Relaxed structures: amorphous Co56Fe28B16

A learned potential made each cell by melting and quenching, and DFT then relaxed it at 0 K.

A cell of the glass, with its volume free (16 B, 56 Co and 28 Fe atoms), relaxed in r2SCAN:
100
Lattice="10.115 0 0 0 10.115 0 0 0 10.115" pbc="T T T"
Co 6.572 5.892 0.123
Co 3.173 9.326 0.184
B 2.112 1.27 0.293
Co 4.114 1.626 0.299
B 7.375 4.067 0.422
Co 3.135 5.478 0.486
Co 9.258 3.503 0.746
B 3.401 7.482 0.916
Co 9.111 6.196 0.987
Co 7.029 8.452 1.14
Co 9.36 8.51 1.099
Fe 8.758 0.946 1.168
Fe 1.289 7.171 1.201
Co 0.986 4.586 1.542
Co 0.862 2.15 1.63
Co 6.948 2.41 1.661
Fe 5.357 4.434 1.708
Fe 4.908 9.546 1.724
B 0.379 10.042 1.812
Fe 3.003 3.304 1.854
Co 4.933 6.835 1.929
B 6.873 0.27 1.965
B 6.882 6.538 2.027
Co 2.443 0.391 2.102
Co 7.844 4.743 2.321
Fe 4.828 1.867 2.695
Co 3.042 8.315 2.729
Co 2.745 5.851 2.756
Co 9.015 2.787 3.074
Fe 8.535 9.668 3.134
Fe 8.448 7.156 3.209
Fe 0.687 8.408 3.197
Co 0.243 5.834 3.332
Co 6.298 8.205 3.432
Co 0.387 0.949 3.552
Fe 1.214 3.737 3.692
Co 2.651 1.92 3.83
Co 6.366 0.58 3.919
Co 6.528 3.253 3.938
Co 4.085 4.183 3.852
Fe 6.207 5.663 3.873
B 2.018 9.872 4.001
Co 4.235 7.021 4.319
Fe 4.136 9.88 4.263
Fe 8.548 4.424 4.78
Co 8.36 1.619 5.079
Co 2.383 5.86 5.111
Co 9.97 7.187 5.162
Co 2.318 8.268 5.229
Co 4.679 1.998 5.336
Co 0.112 9.53 5.279
Co 0.369 2.352 5.406
Co 7.6 7.104 5.386
Co 7.826 9.455 5.407
Co 5.683 8.628 5.649
Fe 2.759 3.479 5.695
B 5.652 6.605 5.668
Co 2.069 0.75 5.815
Co 0.546 4.735 5.814
B 6.806 5.213 5.967
B 6.059 0.552 6.077
Co 4.748 4.905 6.219
Fe 6.686 2.863 6.263
Co 4.083 9.926 6.731
B 3.398 1.804 6.862
Fe 3.926 7.34 6.916
Fe 8.77 5.953 7.002
Co 8.953 3.276 7.125
Co 1.069 6.822 7.082
Co 8.977 8.458 7.17
Fe 0.044 0.598 7.297
Co 7.796 0.897 7.385
Co 1.715 8.994 7.445
Fe 1.394 2.814 7.499
Fe 2.552 5.152 7.629
Fe 6.408 6.772 7.581
B 0.267 4.763 7.739
Co 5.429 1.457 7.898
Co 6.723 4.396 7.949
Co 6.303 9.201 7.916
Fe 4.075 3.339 7.975
B 3.606 8.945 8.366
Fe 2.658 0.879 8.484
Co 4.681 5.511 8.828
B 10.062 3.605 8.968
Co 8.618 5.067 9.106
Fe 2.59 7.281 9.062
Fe 0.029 7.662 9.075
Co 7.948 2.381 9.188
Co 7.839 7.569 9.208
B 4.706 10.099 9.167
Co 8.569 9.803 9.25
Fe 0.166 1.663 9.412
Fe 0.909 5.472 9.519
Co 5.824 3.168 9.729
Co 2.08 3.264 9.736
Fe 5.16 7.888 9.664
Co 0.908 9.693 9.962
Co 6.431 0.619 10.071
B 4.013 3.756 10.099

A cell of the glass, with its volume free (16 B, 56 Co and 28 Fe atoms), relaxed in r2SCAN:
100
Lattice="10.1055 0 0 0 10.1055 0 0 0 10.1055" pbc="T T T"
B 4.863 1.94 0.041
B 8.261 8.964 0.079
Co 1.83 4.175 0.153
Fe 4.746 4.177 0.354
Co 0.368 1.694 0.479
Fe 2.784 2.127 0.519
B 8.488 0.568 0.553
Co 0.071 9.411 0.642
Fe 9.288 4.234 0.742
Co 2.234 9.999 0.652
Co 1.515 7.517 0.777
Co 3.831 7.801 0.766
Co 6.536 8.101 0.88
Fe 6.784 2.806 1.041
Co 4.495 10.104 0.977
B 2.915 5.858 1.099
Co 9.147 7.138 1.095
Fe 7.062 5.451 1.373
Co 0.963 5.541 2.035
Co 6.649 0.168 2.132
Co 8.681 1.762 2.088
Co 4.929 6.157 2.059
Fe 4.778 1.974 2.215
Fe 3.111 4.085 2.197
Co 0.626 3.126 2.427
Fe 8.625 9.09 2.375
Co 0.485 0.534 2.757
Co 2.641 1.398 2.751
Co 4.815 8.567 2.768
Fe 2.397 9.055 2.761
Co 0.411 7.835 2.928
Fe 5.651 3.974 3.01
Fe 8.988 5.897 3.047
Co 8.133 3.822 3.125
Fe 2.728 6.701 3.155
Co 6.928 7.664 3.177
B 3.913 0.072 3.648
B 8.371 0.486 3.735
Fe 6.796 1.907 3.673
B 3.581 3.245 3.99
B 5.177 6.972 3.995
B 10.097 4.139 4.069
Co 1.953 4.528 4.221
Co 4.164 5.227 4.251
Fe 6.775 5.601 4.422
B 7.886 8.978 4.48
Fe 5.862 9.965 4.451
Co 9.281 2.2 4.569
Fe 1.59 2.281 4.613
B 1.599 8.124 4.601
Co 0.562 6.273 4.734
Co 9.944 9.429 4.675
Co 4.105 1.629 4.814
Fe 3.767 8.241 4.945
B 7.399 3.282 5.024
Co 8.524 7.135 5.012
Co 2.269 10.084 5.027
Fe 8.767 4.719 5.535
Fe 7.938 0.539 5.76
Co 6.082 1.989 5.981
Co 2.485 6.147 6.023
Fe 5.027 6.227 6.036
Co 6.449 8.224 5.959
Co 3.486 3.817 6.112
Co 0.621 3.675 6.228
Fe 0.263 0.907 6.491
Co 4.419 10.05 6.506
Co 1.272 8.378 6.589
Fe 6.462 4.176 6.652
Fe 8.858 8.649 6.74
Co 2.461 1.719 6.855
B 4.421 2.1 7.027
Fe 8.359 2.526 7.022
Co 10.009 6.305 7.028
Fe 7.442 6.288 7.09
Co 3.713 7.774 7.244
B 2.514 9.798 7.173
Co 6.51 0.258 7.526
B 5.618 7.319 7.703
Co 1.882 4.709 7.823
Co 4.733 5.092 7.997
B 1.63 6.919 7.994
Fe 9.172 4.434 8.168
Fe 8.85 0.324 8.517
Co 5.883 2.452 8.477
Co 0.676 2.67 8.467
Co 7.207 8.329 8.537
Co 1.181 0.364 8.626
Co 3.469 3.174 8.608
Co 3.813 0.743 8.731
Co 9.93 8.108 8.817
Co 2.414 8.549 8.944
Co 4.925 8.808 9.034
Co 6.969 4.402 9.106
Co 3.067 6.155 9.267
Co 8.192 6.394 9.358
Co 8.431 2.411 9.544
Co 0.484 5.891 9.502
Co 5.662 6.465 9.628
Fe 6.496 0.427 9.85

A cell of the glass, with its volume free (16 B, 56 Co and 28 Fe atoms), relaxed in r2SCAN:
100
Lattice="10.0972 0 0 0 10.0972 0 0 0 10.0972" pbc="T T T"
Fe 6.472 0.312 0.044
Co 3.929 0.339 0.139
Co 1.197 1.212 0.095
Fe 4.372 8.151 0.068
B 3.873 6.123 0.282
Co 2.435 4.776 0.406
Fe 6.004 6.44 0.398
Co 7.51 8.33 0.504
Co 9.203 9.954 0.619
Fe 3.239 2.555 0.744
Co 0.068 7.628 0.707
Fe 0.84 3.204 1.176
Fe 8.448 6.221 1.199
Co 6.925 2.534 1.281
Co 4.784 4.298 1.278
B 5.195 1.22 1.445
Co 2.35 7.274 1.467
B 3.152 9.184 1.539
Fe 8.807 3.868 1.816
B 1.754 1.665 2.132
Fe 0.827 5.432 2.118
Co 5.252 9.06 2.077
Co 1.206 9.726 2.073
Co 4.516 6.629 2.229
Co 7.152 0.482 2.301
Co 6.708 4.829 2.381
Fe 9.567 1.366 2.523
Co 3.548 0.824 2.569
Co 8.768 8.755 2.621
Co 6.923 7.143 2.708
Co 2.787 3.455 2.872
Fe 5.399 2.516 3.08
Co 0.53 7.499 3.136
Co 8.824 5.631 3.506
Co 3.043 8.642 3.509
Co 0.514 3.57 3.641
B 6.832 8.961 3.631
Co 4.67 4.705 3.74
Fe 2.723 6.071 3.736
Fe 7.696 2.932 3.788
Fe 1.741 1.398 4.175
Co 5.324 0.024 4.291
Fe 5.376 7.467 4.345
Co 0.29 9.556 4.359
B 3.394 0.257 4.52
Co 8.009 0.328 4.456
Co 3.924 2.37 4.772
Co 6.832 5.323 4.776
B 1.652 7.611 4.786
Fe 8.23 7.746 4.834
B 9.14 4.202 4.879
Co 0.609 5.749 4.913
Co 9.621 1.927 5.07
B 3.417 7.482 5.112
Co 2.565 4.243 5.236
B 5.773 3.621 5.251
Co 6.146 1.717 5.735
Fe 4.529 5.592 5.927
Fe 2.181 9.212 5.909
B 0.859 0.765 5.965
Co 7.953 3.289 6.121
Co 0.152 7.677 6.214
Fe 6.757 9.369 6.226
Co 8.671 5.74 6.307
Co 3.853 0.703 6.415
B 7.958 1.219 6.414
Co 4.63 8.405 6.41
Fe 2.054 2.357 6.513
Co 0.385 3.992 6.451
Fe 9.324 9.733 6.476
Fe 2.363 6.61 6.578
Co 6.578 6.897 6.671
Co 4.542 3.127 6.999
B 8.328 7.909 7.21
Fe 6.473 4.51 7.287
Fe 9.638 1.884 7.515
Co 2.737 4.58 7.721
B 1.492 8.188 7.752
Fe 1.502 0.354 7.895
Co 0.423 5.947 7.877
Co 5.386 0.407 8.04
Co 7.082 2.19 8.121
Co 8.807 4.101 8.203
Fe 4.321 6.685 8.178
Co 3.368 9.003 8.184
Co 7.93 10.038 8.36
Co 3.242 1.822 8.528
B 6.225 6.051 8.547
Co 6.208 8.258 8.564
Co 9.809 8.428 8.582
Fe 1.146 3.312 8.82
Co 8.153 6.479 8.765
B 9.844 0.333 8.916
Co 4.662 4.566 9.044
Co 2.086 6.757 9.213
Co 5.339 2.415 9.594
Fe 8.865 2.156 9.906
Fe 7.152 4.364 9.872
Co 1.779 9.021 9.912
Co 9.929 5.008 10

A cell of the glass, with its volume free (16 B, 56 Co and 28 Fe atoms), relaxed in r2SCAN:
100
Lattice="10.0971 0 0 0 10.0971 0 0 0 10.0971" pbc="T T T"
Co 1.726 5.335 0.124
Co 3.248 3.282 0.21
B 9.359 7.247 0.231
Co 8.184 3.791 0.33
Co 5.296 6.765 0.279
Fe 2.932 7.424 0.317
B 7.075 1.996 0.442
B 6.371 8.569 0.533
Co 8.422 9.047 0.529
Fe 0.64 3.037 0.578
Co 7.643 6.361 0.598
B 2.53 9.593 0.605
Co 0.661 0.374 0.775
Co 5.835 4.428 1.088
Co 0.814 8.151 1.234
Co 4.551 9.381 1.207
Co 5.229 1.819 1.286
Co 8.844 1.573 1.401
Co 9.886 5.425 1.396
Co 2.748 1.415 1.506
Co 3.691 5.322 1.474
Fe 6.749 0.208 2.185
Co 1.805 4.122 2.282
Co 6.502 7.67 2.334
Co 8.996 7.361 2.368
Co 7.14 2.84 2.509
Co 4.156 7.41 2.466
Fe 7.655 5.255 2.648
B 4.289 0.699 2.665
Fe 4.091 3.303 2.745
B 5.406 5.788 2.658
Fe 1.91 6.599 2.679
Co 2.428 9.311 2.713
Co 9.535 9.77 2.74
Fe 9.503 3.519 2.763
Co 0.808 1.72 2.864
Co 4.998 9.295 3.797
Co 5.614 1.686 3.866
Co 0.131 5.547 3.91
Co 7.672 8.89 3.913
Co 2.89 1.375 3.953
Fe 8.427 1.384 4.018
Co 3.771 5.467 4.026
Co 6.001 4.322 4.09
Fe 0.414 8.081 4.101
Co 8.193 6.694 4.436
B 3.709 7.721 4.395
Co 1.865 3.678 4.496
Fe 5.794 6.98 4.571
B 0.142 2.511 4.749
Co 0.683 0.398 4.793
Co 8.526 4 4.828
Co 2.669 9.321 5.141
Co 2.056 6.8 5.236
Fe 4.155 3.182 5.292
Fe 6.713 0.1 5.588
Co 4.33 0.894 5.656
B 1.156 5.22 5.684
B 4.989 5.234 5.706
Fe 6.767 2.674 5.758
B 3.999 6.705 5.84
Fe 9.068 9.207 5.78
Co 7.047 5.388 6.093
Co 4.824 8.643 6.237
Fe 9.004 1.751 6.338
Fe 1.897 1.952 6.28
Fe 9.523 6.315 6.312
Co 7.31 7.848 6.449
Co 0.333 3.726 6.485
Fe 3.027 4.852 6.591
Fe 1.113 8.362 6.591
Co 5.472 3.949 7.249
Co 0.424 0.283 7.404
Co 5.374 6.518 7.431
Fe 3.051 10.049 7.397
Fe 8.407 4.155 7.478
Fe 5.431 0.994 7.581
Co 3.137 7.425 7.611
B 6.255 9.148 7.577
Co 3.617 2.589 7.792
Co 1.296 6.1 7.778
B 7.959 6.377 7.774
Co 8.087 10.01 7.89
Fe 7.315 2.246 8.257
Co 9.467 7.986 8.292
Fe 1.609 3.749 8.442
Co 9.64 2.135 8.722
Co 6.724 5.128 8.912
Co 7.016 7.826 8.87
Fe 4.633 8.657 8.864
Co 1.778 1.407 9.04
Fe 3.916 5.187 8.953
Fe 1.626 8.939 8.988
Co 9.452 5.525 9.077
B 9.727 9.979 9.218
Co 5.477 2.966 9.382
Fe 3.948 0.897 9.542
B 0.827 7.049 9.552
Co 6.34 0.224 9.668
B 8.271 0.873 9.727
